Relaxed structures: P63mc CdS(11-20) on I-42d CuAlS2(110)

3 cells of CdS(11-20) on 4 of CuAlS2(110), with [1-100] along [1-10]; the film is strained by +3.9% and +3.0% in the plane and −3.5% along its normal. The learned potential PET-MAD placed the film on the substrate, for up to three pairs of terminations. DFT then relaxed up to 6 Å on each side of the interface, with the rest of the substrate held and the rest of the film rigid, and the same atoms of each slab alone.

The strained slab of P63mc CdS(11-20) alone (54 Cd and 54 S atoms), relaxed in r2SCAN+rVV10:
108
Lattice="4.3384 6.0726 0 -17.0001 12.1451 0 0 0 30.24" pbc="T T F"
S -5.027 4.41 7.051
S -0.722 4.444 7.052
S -10.693 8.458 7.051
S -6.389 8.493 7.052
S -16.36 12.506 7.052
S -12.056 12.541 7.052
Cd 0.93 2.73 7.653
Cd -2.869 3.405 7.657
Cd -4.736 6.778 7.653
Cd -8.535 7.453 7.657
Cd -10.403 10.826 7.653
Cd -14.202 11.501 7.657
Cd 3.553 5.901 9.051
Cd -0.68 5.969 9.051
S 1.442 7.417 9.131
S -2.8 7.471 9.136
Cd -2.114 9.95 9.051
Cd -6.347 10.017 9.051
S -8.467 11.519 9.136
S -4.224 11.466 9.131
Cd -7.781 13.998 9.051
Cd -12.014 14.066 9.051
S -9.891 15.514 9.131
S -14.134 15.567 9.136
S -4.947 4.435 11.106
S -0.726 4.354 11.099
S -6.393 8.403 11.099
S -10.614 8.484 11.106
S -16.28 12.532 11.106
S -12.059 12.451 11.099
Cd -2.859 2.917 11.172
Cd 1.385 2.871 11.169
Cd -4.281 6.92 11.169
Cd -8.526 6.966 11.172
Cd -14.193 11.014 11.172
Cd -9.948 10.968 11.169
Cd -0.662 5.915 13.116
Cd 3.595 5.881 13.117
S 1.465 7.367 13.117
S -2.749 7.454 13.117
Cd -2.072 9.93 13.117
Cd -6.328 9.964 13.116
S -4.201 11.415 13.117
S -8.416 11.502 13.117
Cd -11.995 14.012 13.116
Cd -7.739 13.978 13.117
S -9.868 15.463 13.117
S -14.082 15.551 13.117
Cd 1.426 2.845 15.12
Cd -2.831 2.879 15.119
S -0.704 4.33 15.12
S -4.918 4.418 15.12
Cd -8.498 6.927 15.119
Cd -4.241 6.894 15.12
S -6.371 8.379 15.12
S -10.585 8.466 15.12
Cd -9.908 10.942 15.12
Cd -14.164 10.976 15.119
S -12.037 12.427 15.12
S -16.252 12.514 15.12
Cd -0.662 5.915 17.122
Cd 3.595 5.881 17.122
S 1.465 7.367 17.122
S -2.749 7.454 17.123
Cd -2.072 9.93 17.122
Cd -6.328 9.964 17.122
S -4.201 11.415 17.122
S -8.416 11.502 17.123
Cd -11.995 14.012 17.122
Cd -7.739 13.978 17.122
S -9.868 15.463 17.122
S -14.082 15.551 17.123
Cd -2.86 2.916 19.07
Cd 1.387 2.87 19.072
S -4.948 4.435 19.135
S -0.726 4.353 19.139
Cd -4.28 6.919 19.072
Cd -8.527 6.964 19.07
S -6.392 8.401 19.139
S -10.615 8.484 19.135
Cd -14.194 11.013 19.07
Cd -9.947 10.967 19.072
S -12.059 12.45 19.139
S -16.281 12.532 19.135
S 1.441 7.415 21.109
S -2.799 7.47 21.107
S -8.466 11.518 21.107
S -4.226 11.463 21.109
S -9.892 15.511 21.109
S -14.133 15.566 21.107
Cd 3.551 5.901 21.188
Cd -0.682 5.964 21.187
Cd -2.116 9.949 21.188
Cd -6.349 10.013 21.187
Cd -7.782 13.997 21.188
Cd -12.015 14.061 21.187
Cd 0.934 2.727 22.588
Cd -2.867 3.399 22.587
Cd -4.733 6.775 22.588
Cd -8.534 7.447 22.587
Cd -10.4 10.824 22.588
Cd -14.201 11.496 22.587
S -5.027 4.408 23.189
S -0.722 4.443 23.188
S -10.694 8.456 23.189
S -6.389 8.491 23.188
S -16.361 12.505 23.189
S -12.056 12.539 23.188
